Relaxed structures: amorphous Al0.8Si0.2O0.64N0.64 on GaN

The learned potential PET-MAD made the insulator by melting and quenching. DFT then relaxed each cell, the stacks only partly.

A periodic stack with two interfaces, and hydrogen caps where the channel is cut (Al48Ga120H18N162O42Si12), relaxed in r2SCAN:
402
Lattice="9.5674 5.5237 0 -9.5674 5.5237 0 0 0 45.7117" pbc="T T T"
Ga -0.009 0.085 0.019
Ga -6.358 5.526 0.006
Ga 3.205 5.502 0
Ga -3.173 5.56 0.013
Ga 1.579 8.347 0.044
Ga 4.782 2.787 0.058
Ga 6.372 5.491 0.11
Ga -1.576 8.256 0.094
N 3.226 7.399 0.489
N 3.189 1.845 0.644
N -3.153 1.868 0.615
N -4.751 4.596 0.622
N 1.616 4.611 0.638
N -1.553 4.667 0.569
N 0.027 1.897 0.694
N 4.75 4.609 0.74
N -7.969 4.652 0.663
N -3.192 7.382 0.682
N 0.039 7.376 0.685
N -1.544 10.11 0.666
Ga 3.182 1.844 2.59
Ga -3.183 1.853 2.578
Ga 0.005 1.852 2.606
Ga -7.976 4.617 2.602
Ga -4.782 4.601 2.587
Ga -1.585 4.611 2.561
Ga 1.596 4.598 2.588
Ga 4.776 4.601 2.641
Ga -3.194 7.367 2.621
Ga 0.005 7.361 2.619
Ga 3.2 7.369 2.557
Ga -1.581 10.125 2.611
N 0 0 3.237
N -4.784 2.762 3.237
N -1.595 2.762 3.237
N 1.595 2.762 3.237
N 4.784 2.762 3.237
N -6.378 5.524 3.237
N -3.189 5.524 3.237
N 0 5.524 3.237
N 3.189 5.524 3.237
N 6.378 5.524 3.237
N -1.595 8.286 3.237
N 1.595 8.286 3.237
Ga 0 0 5.194
Ga -4.784 2.762 5.194
Ga -1.595 2.762 5.194
Ga 1.595 2.762 5.194
Ga 4.784 2.762 5.194
Ga -6.378 5.524 5.194
Ga -3.189 5.524 5.194
Ga 0 5.524 5.194
Ga 3.189 5.524 5.194
Ga 6.378 5.524 5.194
Ga -1.595 8.286 5.194
Ga 1.595 8.286 5.194
N -3.189 1.841 5.835
N 0 1.841 5.835
N 3.189 1.841 5.835
N -7.973 4.603 5.835
N -4.784 4.603 5.835
N -1.595 4.603 5.835
N 1.595 4.603 5.835
N 4.784 4.603 5.835
N 7.973 4.603 5.835
N -3.189 7.365 5.835
N 0 7.365 5.835
N 3.189 7.365 5.835
Ga -3.189 1.841 7.791
Ga 0 1.841 7.791
Ga 3.189 1.841 7.791
Ga -7.973 4.603 7.791
Ga -4.784 4.603 7.791
Ga -1.595 4.603 7.791
Ga 1.595 4.603 7.791
Ga 4.784 4.603 7.791
Ga 7.973 4.603 7.791
Ga -3.189 7.365 7.791
Ga 0 7.365 7.791
Ga 3.189 7.365 7.791
N 0 0 8.432
N -4.784 2.762 8.432
N -1.595 2.762 8.432
N 1.595 2.762 8.432
N 4.784 2.762 8.432
N -6.378 5.524 8.432
N -3.189 5.524 8.432
N 0 5.524 8.432
N 3.189 5.524 8.432
N 6.378 5.524 8.432
N -1.595 8.286 8.432
N 1.595 8.286 8.432
Ga 0 0 10.389
Ga -4.784 2.762 10.389
Ga -1.595 2.762 10.389
Ga 1.595 2.762 10.389
Ga 4.784 2.762 10.389
Ga -6.378 5.524 10.389
Ga -3.189 5.524 10.389
Ga 0 5.524 10.389
Ga 3.189 5.524 10.389
Ga 6.378 5.524 10.389
Ga -1.595 8.286 10.389
Ga 1.595 8.286 10.389
N -3.189 1.841 11.029
N 0 1.841 11.029
N 3.189 1.841 11.029
N -7.973 4.603 11.029
N -4.784 4.603 11.029
N -1.595 4.603 11.029
N 1.595 4.603 11.029
N 4.784 4.603 11.029
N 7.973 4.603 11.029
N -3.189 7.365 11.029
N 0 7.365 11.029
N 3.189 7.365 11.029
H -3.189 1.841 12.049
H 0 1.841 12.049
H 3.189 1.841 12.049
H -7.973 4.603 12.049
H -1.595 4.603 12.049
H 4.784 4.603 12.049
H -3.189 7.365 12.049
H 0 7.365 12.049
H 3.189 7.365 12.049
H -3.189 1.841 16.009
H 0 1.841 16.009
H 3.189 1.841 16.009
H -7.973 4.603 16.009
H -1.595 4.603 16.009
H 4.784 4.603 16.009
H -3.189 7.365 16.009
H 0 7.365 16.009
H 3.189 7.365 16.009
N -3.189 1.841 17.029
N 0 1.841 17.029
N 3.189 1.841 17.029
N -7.973 4.603 17.029
N -4.784 4.603 17.029
N -1.595 4.603 17.029
N 1.595 4.603 17.029
N 4.784 4.603 17.029
N 7.973 4.603 17.029
N -3.189 7.365 17.029
N 0 7.365 17.029
N 3.189 7.365 17.029
Ga 0 0 17.669
Ga -4.784 2.762 17.669
Ga -1.595 2.762 17.669
Ga 1.595 2.762 17.669
Ga 4.784 2.762 17.669
Ga -6.378 5.524 17.669
Ga -3.189 5.524 17.669
Ga 0 5.524 17.669
Ga 3.189 5.524 17.669
Ga 6.378 5.524 17.669
Ga -1.595 8.286 17.669
Ga 1.595 8.286 17.669
N 0 0 19.626
N -4.784 2.762 19.626
N -1.595 2.762 19.626
N 1.595 2.762 19.626
N 4.784 2.762 19.626
N -6.378 5.524 19.626
N -3.189 5.524 19.626
N 0 5.524 19.626
N 3.189 5.524 19.626
N 6.378 5.524 19.626
N -1.595 8.286 19.626
N 1.595 8.286 19.626
Ga -3.189 1.841 20.266
Ga 0 1.841 20.266
Ga 3.189 1.841 20.266
Ga -7.973 4.603 20.266
Ga -4.784 4.603 20.266
Ga -1.595 4.603 20.266
Ga 1.595 4.603 20.266
Ga 4.784 4.603 20.266
Ga 7.973 4.603 20.266
Ga -3.189 7.365 20.266
Ga 0 7.365 20.266
Ga 3.189 7.365 20.266
N -3.189 1.841 22.223
N 0 1.841 22.223
N 3.189 1.841 22.223
N -7.973 4.603 22.223
N -4.784 4.603 22.223
N -1.595 4.603 22.223
N 1.595 4.603 22.223
N 4.784 4.603 22.223
N 7.973 4.603 22.223
N -3.189 7.365 22.223
N 0 7.365 22.223
N 3.189 7.365 22.223
Ga 0 0 22.863
Ga -4.784 2.762 22.863
Ga -1.595 2.762 22.863
Ga 1.595 2.762 22.863
Ga 4.784 2.762 22.863
Ga -6.378 5.524 22.863
Ga -3.189 5.524 22.863
Ga 0 5.524 22.863
Ga 3.189 5.524 22.863
Ga 6.378 5.524 22.863
Ga -1.595 8.286 22.863
Ga 1.595 8.286 22.863
N 0 0 24.82
N -4.784 2.762 24.82
N -1.595 2.762 24.82
N 1.595 2.762 24.82
N 4.784 2.762 24.82
N -6.378 5.524 24.82
N -3.189 5.524 24.82
N 0 5.524 24.82
N 3.189 5.524 24.82
N 6.378 5.524 24.82
N -1.595 8.286 24.82
N 1.595 8.286 24.82
Ga -0.003 1.846 25.43
Ga 3.189 1.85 25.442
Ga 1.594 10.119 25.416
Ga -4.781 4.598 25.457
Ga -1.593 4.605 25.485
Ga 1.599 4.617 25.514
Ga 4.786 4.596 25.477
Ga -3.196 7.36 25.475
Ga -0.014 7.358 25.474
Ga 3.191 7.366 25.508
Ga 6.366 7.36 25.483
Ga -1.601 10.12 25.474
N -0.028 1.846 27.336
N 1.594 10.086 27.331
N 3.157 1.848 27.363
N -4.812 4.59 27.383
N 4.789 4.56 27.421
N -3.23 7.324 27.401
N -0.06 7.326 27.421
N 6.326 7.345 27.442
N -1.606 10.103 27.412
N -1.599 4.58 27.462
N 1.605 4.648 27.512
N 3.165 7.366 27.493
Ga -6.415 5.527 27.902
Ga -1.609 2.715 27.987
Ga 1.513 8.292 28.032
Ga 0.026 11.03 27.958
Ga 1.558 2.747 28.053
Ga -3.234 5.503 28.1
Ga -0.039 5.524 28.128
Ga 6.359 5.482 28.085
Ga -4.814 8.228 28.056
Ga -1.657 8.272 28.106
Ga -4.813 2.795 28.151
Ga 3.26 5.519 28.162
O 0.552 8.624 29.726
N 0.213 0.19 29.787
O -6.503 5.586 29.775
O -1.734 2.487 29.921
N 1.599 2.741 29.907
O 6.697 5.528 29.924
O -4.836 8.148 29.937
O -1.98 8.069 29.887
N -3.346 5.213 29.965
O 4.044 5.378 29.959
N -4.851 2.943 30.101
O 2.15 6.886 30.133
N -0.117 5.649 30.254
Al -1.348 0.796 30.404
Al 1.691 1.005 30.532
Al -5.147 4.844 30.616
Si 0.66 7.222 30.626
Al -3.103 3.343 30.679
Al 1.132 4.231 30.769
Al 3.773 6.993 30.811
Al 3.891 3.881 31.004
Al -3.327 7.938 30.967
Al -1.867 5.598 31.054
Al 0.234 9.849 31.118
Al 6.475 5.126 31.732
N 8.284 5.175 31.934
N 2.402 4.256 31.982
N 5.442 3.68 32.149
N -2.443 4.193 32.193
N -8.179 5.605 32.215
N 0.455 8.008 32.166
O 6.021 6.699 32.336
N -2.388 6.901 32.272
N -5.332 5.369 32.371
N 3.536 7.262 32.577
Al -3.65 5.61 33.084
Al -1.039 7.695 33.242
Al -0.246 0.276 33.306
Si -6.801 5.327 33.257
Al 1.961 7.654 33.302
Si 4.948 7.245 33.466
Al -2.137 3.258 33.703
Al 2.252 4.44 33.717
O -0.948 1.82 33.929
Al 5.223 3.034 33.916
O 1.352 6.037 34.014
O 2.478 9.28 34.062
N -3.824 2.974 34.352
O -3.878 6.784 34.449
O -0.251 9.951 34.413
O 1.271 3.309 34.728
N 3.713 3.716 34.697
N -6.949 6.179 34.748
O -1.091 4.279 34.791
O 4.711 6.229 34.835
O -3.008 8.956 35.029
N -0.822 7.417 35.111
Al -0.251 2.76 35.294
Al 2.642 2.365 35.431
Al 0.212 5.726 35.444
Al -7.062 4.616 35.706
Al -2.685 7.183 35.797
Si -0.281 9.067 35.773
Al 5.466 7.594 35.92
Al 3.77 5.112 35.991
Al 6.505 4.756 36.145
N 2.074 5.773 36.552
N 6.752 6.532 36.607
N 1.252 8.987 36.59
N -0.031 1.733 36.801
O -3.296 5.686 36.852
N -1.293 10.027 36.883
O -0.351 5.086 37.076
N 4.137 7.788 37.089
Al 2.342 7.496 37.151
N 2.463 2.829 37.287
N 5.032 4.488 37.263
O -6.346 4.98 37.284
Si -1.318 0.787 37.365
O -1.85 7.483 37.563
Al 1.321 4.677 37.844
Al -4.759 5.424 37.911
Al -1.798 5.723 37.894
Si 1.153 1.984 38.039
Al 4.074 3.145 38.269
Al -1.54 8.987 38.374
Al 1.651 9.848 38.354
Al 5.981 5.708 38.516
Si 4.239 8.037 38.778
O 0.577 3.291 38.992
N -4.347 3.915 39.004
N -8.215 6.097 38.966
N 7.756 6.41 38.994
N -4.843 6.974 38.985
N 2.5 8.223 39.088
O -0.018 9.135 39.235
O 6.621 3.994 39.314
O 0.93 5.786 39.271
O 3.413 4.205 39.529
N -1.842 5.102 39.62
N 4.758 6.596 39.63
Al -0.113 4.589 40.098
Si -3.223 4.327 40.161
Al 1.701 7.003 40.244
Si 3.982 5.353 40.522
Al -1.591 1.622 40.567
Si -4.916 6.756 40.632
Al -7.972 6.415 40.705
Al -3.101 9.216 40.999
Al -0.027 9.229 40.955
O -2.634 3.138 41.148
O -4.342 5.155 41.312
O 2.677 5.96 41.401
N -6.383 7.039 41.408
O 0.086 1.737 41.495
O -8.273 4.787 41.518
O -3.592 7.507 41.457
O 0.558 7.611 41.488
O 0.416 4.448 41.717
N 4.984 4.576 41.656
N -1.531 9.34 41.925
O 7.194 6.492 42.006
Al -2.836 2.478 42.812
Al 1.701 4.882 42.773
Al 7.812 5.215 43.033
Al -4.79 4.792 43.067
Al 3.181 1.851 43.177
Si 0.07 2.039 43.181
Al -3.202 7.392 43.215
Al 0.049 7.471 43.172
Si 4.864 4.488 43.314
Al -8.092 4.795 43.267
O -4.331 3.125 43.635
N 1.595 2.773 43.701
N -0.023 0.313 43.798
N -1.338 2.784 43.792
N 4.78 2.765 43.832
O 3.357 5.092 43.84
N -6.405 5.478 43.781
O -3.51 5.751 43.855
O 0.715 5.968 43.908
O 1.133 8.696 43.941
N 6.258 5.138 44.037
O -1.577 7.59 43.989
Ga -4.695 2.787 45.619
Ga -1.529 2.796 45.648
Ga 1.603 2.782 45.663
Ga 0.081 5.569 45.67

A periodic stack with two interfaces, and hydrogen caps where the channel is cut (Al48Ga120H18N162O42Si12), relaxed in r2SCAN:
402
Lattice="9.5674 5.5237 0 -9.5674 5.5237 0 0 0 46.0441" pbc="T T T"
Ga 0.017 0.085 0.011
Ga -4.762 2.784 0.008
Ga -1.604 2.793 0.011
Ga 3.242 5.525 0.01
Ga -6.327 5.569 0.016
Ga 1.634 8.3 0.018
Ga 1.623 2.834 0.124
Ga 6.398 5.518 0.063
N -7.944 4.649 0.604
N -4.775 4.617 0.649
N -1.577 4.631 0.593
N 8.017 4.629 0.632
N -3.103 7.389 0.623
N 3.225 7.386 0.638
N -3.186 1.848 0.658
N 0 1.911 0.663
N 3.213 1.871 0.675
N 4.824 4.592 0.664
N 1.626 4.654 0.687
N 0.064 7.386 0.684
Ga -3.191 1.843 2.604
Ga 3.198 1.846 2.608
Ga -0.005 1.851 2.61
Ga -7.968 4.609 2.58
Ga -4.782 4.606 2.593
Ga -1.594 4.612 2.563
Ga 1.595 4.618 2.613
Ga 4.787 4.596 2.599
Ga -3.172 7.369 2.563
Ga 0.005 7.367 2.597
Ga 3.192 7.369 2.591
Ga -1.588 10.121 2.584
N 0 0 3.237
N -4.784 2.762 3.237
N -1.595 2.762 3.237
N 1.595 2.762 3.237
N 4.784 2.762 3.237
N -6.378 5.524 3.237
N -3.189 5.524 3.237
N 0 5.524 3.237
N 3.189 5.524 3.237
N 6.378 5.524 3.237
N -1.595 8.286 3.237
N 1.595 8.286 3.237
Ga 0 0 5.194
Ga -4.784 2.762 5.194
Ga -1.595 2.762 5.194
Ga 1.595 2.762 5.194
Ga 4.784 2.762 5.194
Ga -6.378 5.524 5.194
Ga -3.189 5.524 5.194
Ga 0 5.524 5.194
Ga 3.189 5.524 5.194
Ga 6.378 5.524 5.194
Ga -1.595 8.286 5.194
Ga 1.595 8.286 5.194
N -3.189 1.841 5.835
N 0 1.841 5.835
N 3.189 1.841 5.835
N -7.973 4.603 5.835
N -4.784 4.603 5.835
N -1.595 4.603 5.835
N 1.595 4.603 5.835
N 4.784 4.603 5.835
N 7.973 4.603 5.835
N -3.189 7.365 5.835
N 0 7.365 5.835
N 3.189 7.365 5.835
Ga -3.189 1.841 7.791
Ga 0 1.841 7.791
Ga 3.189 1.841 7.791
Ga -7.973 4.603 7.791
Ga -4.784 4.603 7.791
Ga -1.595 4.603 7.791
Ga 1.595 4.603 7.791
Ga 4.784 4.603 7.791
Ga 7.973 4.603 7.791
Ga -3.189 7.365 7.791
Ga 0 7.365 7.791
Ga 3.189 7.365 7.791
N 0 0 8.432
N -4.784 2.762 8.432
N -1.595 2.762 8.432
N 1.595 2.762 8.432
N 4.784 2.762 8.432
N -6.378 5.524 8.432
N -3.189 5.524 8.432
N 0 5.524 8.432
N 3.189 5.524 8.432
N 6.378 5.524 8.432
N -1.595 8.286 8.432
N 1.595 8.286 8.432
Ga 0 0 10.389
Ga -4.784 2.762 10.389
Ga -1.595 2.762 10.389
Ga 1.595 2.762 10.389
Ga 4.784 2.762 10.389
Ga -6.378 5.524 10.389
Ga -3.189 5.524 10.389
Ga 0 5.524 10.389
Ga 3.189 5.524 10.389
Ga 6.378 5.524 10.389
Ga -1.595 8.286 10.389
Ga 1.595 8.286 10.389
N -3.189 1.841 11.029
N 0 1.841 11.029
N 3.189 1.841 11.029
N -7.973 4.603 11.029
N -4.784 4.603 11.029
N -1.595 4.603 11.029
N 1.595 4.603 11.029
N 4.784 4.603 11.029
N 7.973 4.603 11.029
N -3.189 7.365 11.029
N 0 7.365 11.029
N 3.189 7.365 11.029
H -3.189 1.841 12.049
H 0 1.841 12.049
H 3.189 1.841 12.049
H -7.973 4.603 12.049
H -1.595 4.603 12.049
H 4.784 4.603 12.049
H -3.189 7.365 12.049
H 0 7.365 12.049
H 3.189 7.365 12.049
H -3.189 1.841 16.009
H 0 1.841 16.009
H 3.189 1.841 16.009
H -7.973 4.603 16.009
H -1.595 4.603 16.009
H 4.784 4.603 16.009
H -3.189 7.365 16.009
H 0 7.365 16.009
H 3.189 7.365 16.009
N -3.189 1.841 17.029
N 0 1.841 17.029
N 3.189 1.841 17.029
N -7.973 4.603 17.029
N -4.784 4.603 17.029
N -1.595 4.603 17.029
N 1.595 4.603 17.029
N 4.784 4.603 17.029
N 7.973 4.603 17.029
N -3.189 7.365 17.029
N 0 7.365 17.029
N 3.189 7.365 17.029
Ga 0 0 17.669
Ga -4.784 2.762 17.669
Ga -1.595 2.762 17.669
Ga 1.595 2.762 17.669
Ga 4.784 2.762 17.669
Ga -6.378 5.524 17.669
Ga -3.189 5.524 17.669
Ga 0 5.524 17.669
Ga 3.189 5.524 17.669
Ga 6.378 5.524 17.669
Ga -1.595 8.286 17.669
Ga 1.595 8.286 17.669
N 0 0 19.626
N -4.784 2.762 19.626
N -1.595 2.762 19.626
N 1.595 2.762 19.626
N 4.784 2.762 19.626
N -6.378 5.524 19.626
N -3.189 5.524 19.626
N 0 5.524 19.626
N 3.189 5.524 19.626
N 6.378 5.524 19.626
N -1.595 8.286 19.626
N 1.595 8.286 19.626
Ga -3.189 1.841 20.266
Ga 0 1.841 20.266
Ga 3.189 1.841 20.266
Ga -7.973 4.603 20.266
Ga -4.784 4.603 20.266
Ga -1.595 4.603 20.266
Ga 1.595 4.603 20.266
Ga 4.784 4.603 20.266
Ga 7.973 4.603 20.266
Ga -3.189 7.365 20.266
Ga 0 7.365 20.266
Ga 3.189 7.365 20.266
N -3.189 1.841 22.223
N 0 1.841 22.223
N 3.189 1.841 22.223
N -7.973 4.603 22.223
N -4.784 4.603 22.223
N -1.595 4.603 22.223
N 1.595 4.603 22.223
N 4.784 4.603 22.223
N 7.973 4.603 22.223
N -3.189 7.365 22.223
N 0 7.365 22.223
N 3.189 7.365 22.223
Ga 0 0 22.863
Ga -4.784 2.762 22.863
Ga -1.595 2.762 22.863
Ga 1.595 2.762 22.863
Ga 4.784 2.762 22.863
Ga -6.378 5.524 22.863
Ga -3.189 5.524 22.863
Ga 0 5.524 22.863
Ga 3.189 5.524 22.863
Ga 6.378 5.524 22.863
Ga -1.595 8.286 22.863
Ga 1.595 8.286 22.863
N 0 0 24.82
N -4.784 2.762 24.82
N -1.595 2.762 24.82
N 1.595 2.762 24.82
N 4.784 2.762 24.82
N -6.378 5.524 24.82
N -3.189 5.524 24.82
N 0 5.524 24.82
N 3.189 5.524 24.82
N 6.378 5.524 24.82
N -1.595 8.286 24.82
N 1.595 8.286 24.82
Ga 4.772 4.6 25.443
Ga 7.962 4.596 25.448
Ga 6.37 7.364 25.444
Ga 0.008 1.839 25.452
Ga -7.969 4.615 25.467
Ga -4.779 4.605 25.462
Ga -1.604 4.613 25.465
Ga 1.589 4.592 25.459
Ga -6.372 7.359 25.452
Ga -3.186 7.353 25.488
Ga -0.014 7.368 25.483
Ga 3.183 7.371 25.474
N 0.008 1.827 27.421
N 1.546 4.542 27.432
N -8.003 4.635 27.43
N -4.785 4.572 27.381
N -1.609 4.605 27.421
N 4.688 4.604 27.37
N 7.912 4.588 27.366
N -6.371 7.329 27.363
N -3.202 7.305 27.432
N 6.352 7.362 27.379
N -0.05 7.352 27.462
N 3.126 7.378 27.458
Ga -1.611 2.753 27.941
Ga -4.791 2.775 28.044
Ga -0.022 5.504 28.032
Ga 3.092 5.504 28.018
Ga 6.289 5.499 28.002
Ga 9.491 5.513 27.99
Ga -4.79 8.278 28.028
Ga 1.514 8.329 28.034
Ga 1.636 2.686 28.05
Ga -6.349 5.495 28.094
Ga -1.685 8.276 28.149
Ga -3.241 5.476 28.161
O -1.511 2.651 29.812
O 0.994 8.754 29.846
O 2.083 2.401 29.884
O -3.092 4.972 29.947
O 0.016 5.239 29.95
O 9.028 5.471 29.9
N -5.982 5.602 29.925
N 6.041 5.586 29.88
O 2.752 5.781 29.921
O 4.662 8.236 29.911
N -4.768 8.291 29.901
N -1.805 8.584 30.018
Si -5.947 7.219 30.373
Al 4.478 6.533 30.523
Al 7.58 6.556 30.472
Si -0.454 9.411 30.52
Al 6.135 3.76 30.611
Al -1.582 4.312 30.594
Al -5.086 4.371 30.991
Si 1.377 5.501 30.998
Al 1.629 8.457 31.524
Al 1.637 2.604 31.634
O 3.238 8.873 31.905
O 0.383 1.499 32.035
O 3.257 1.907 31.984
N 1.38 4.265 32.131
N 1.348 6.797 32.078
N 4.367 6.133 32.235
N 7.168 6.733 32.182
N 0.083 9.349 32.163
N -1.537 4.219 32.386
O 6.169 3.977 32.452
N -4.705 5.099 32.756
Al -8.907 5.441 32.9
Si 5.876 5.892 32.891
Al -1.104 2.205 33.016
O -2.388 7.057 33.005
Al -2.919 5.231 33.178
Al 2.849 6.277 33.222
Al 0.027 4.588 33.448
O -7.265 5.205 33.465
Al -5.924 6.549 33.534
Al -0.637 7.571 33.547
Al -5.991 3.866 33.665
Si -3.196 8.374 33.723
O -0.466 0.583 34.077
O 3.1 7.678 34.416
O 2.293 2.039 34.496
N -0.377 3.076 34.52
O 3.058 5.072 34.546
N 6.103 5.828 34.51
N -0.015 6.119 34.533
N -4.646 7.923 34.545
N -1.725 8.874 34.609
Al 7.779 5.235 34.813
O -2.853 4.779 34.863
Al 3.297 3.406 35.102
Al 0.683 1.681 35.313
O -5.664 4.57 35.421
Al -1.669 3.696 35.675
O -8.668 5.283 35.884
Al 3.157 6.401 35.853
Al 6.116 6.718 36.104
Al -4.051 4.617 36.267
Si 0.179 5.882 36.267
Al -7.135 4.773 36.419
O 7.741 5.959 36.432
Al -1.53 8.593 36.444
N -3.087 2.931 36.571
Al -4.476 7.823 36.583
N 1.748 5.805 36.845
O -3.516 6.316 36.848
N 3.442 3.133 36.942
N 4.591 6.305 36.961
N -0.895 4.656 37.065
N -0.614 7.179 37.097
O -3.165 8.847 37.146
N 0.484 1.889 37.173
Al -0.23 0.216 37.31
O 2.23 8.959 37.635
O -6.626 5.863 37.711
Al -1.973 6.058 37.798
N -0.758 9.611 37.784
Al 2.387 2.039 38.116
O -4.461 4.429 38.136
Al 2.536 4.627 38.051
Al 0.563 8.3 38.107
Al -0.204 3.276 38.164
Al -3.403 3.037 38.392
Al 7.125 4.125 38.554
Si 4.711 6.26 38.641
Al -6.114 4.382 38.713
N 1.371 3.518 39.013
O 6.275 5.599 39.093
O -1.797 2.896 39.267
O 4.985 7.711 39.322
N 3.517 5.385 39.358
O -2.169 6.186 39.546
O -9.181 5.551 39.729
N 3.52 2.095 39.856
N 0.498 8.216 39.924
N -2.662 8.862 40.227
N -6.732 4.675 40.388
Al -1.222 7.646 40.438
Si 1.14 9.703 40.417
Al 1.701 3.04 40.743
Al -4.512 8.342 40.752
Al 6.513 5.111 40.883
Si -6.276 6.282 40.931
Si -1.784 2.664 40.969
Al 3.378 5.527 41.141
O -0.148 2.661 41.207
Al -2.803 5.614 41.231
Al 0.102 0.797 41.292
N 7.686 6.461 41.625
N -2.806 3.802 41.669
N 4.95 4.533 41.699
N 1.896 1.38 41.805
O 2.074 4.418 41.819
N -4.627 6.512 41.764
N -1.435 6.618 41.93
O 3.212 7.085 41.857
O 0.494 10.003 41.926
Al -3.333 3.677 43.44
Si -0.777 6.765 43.407
Al 4.917 4.481 43.536
Al 1.717 4.647 43.54
Al 7.806 6.414 43.537
Si -4.664 6.612 43.538
Al 3.293 7.396 43.509
Al 1.716 1.305 43.599
Al 0.416 9.454 43.589
N 0.079 0.269 44.12
N -3.51 5.446 44.114
N 0.211 5.601 44.112
N -4.625 8.227 44.127
N -0.914 8.293 44.14
O 4.776 8.282 44.133
O -2.011 2.569 44.194
O 6.428 5.431 44.196
N 3.333 5.515 44.159
O -6.275 6.043 44.159
O 1.912 8.501 44.163
O 1.592 2.955 44.28
Ga -3.178 5.562 45.978
Ga 0.053 5.568 46.012
Ga -4.725 8.278 46.011
Ga -1.497 8.315 45.959
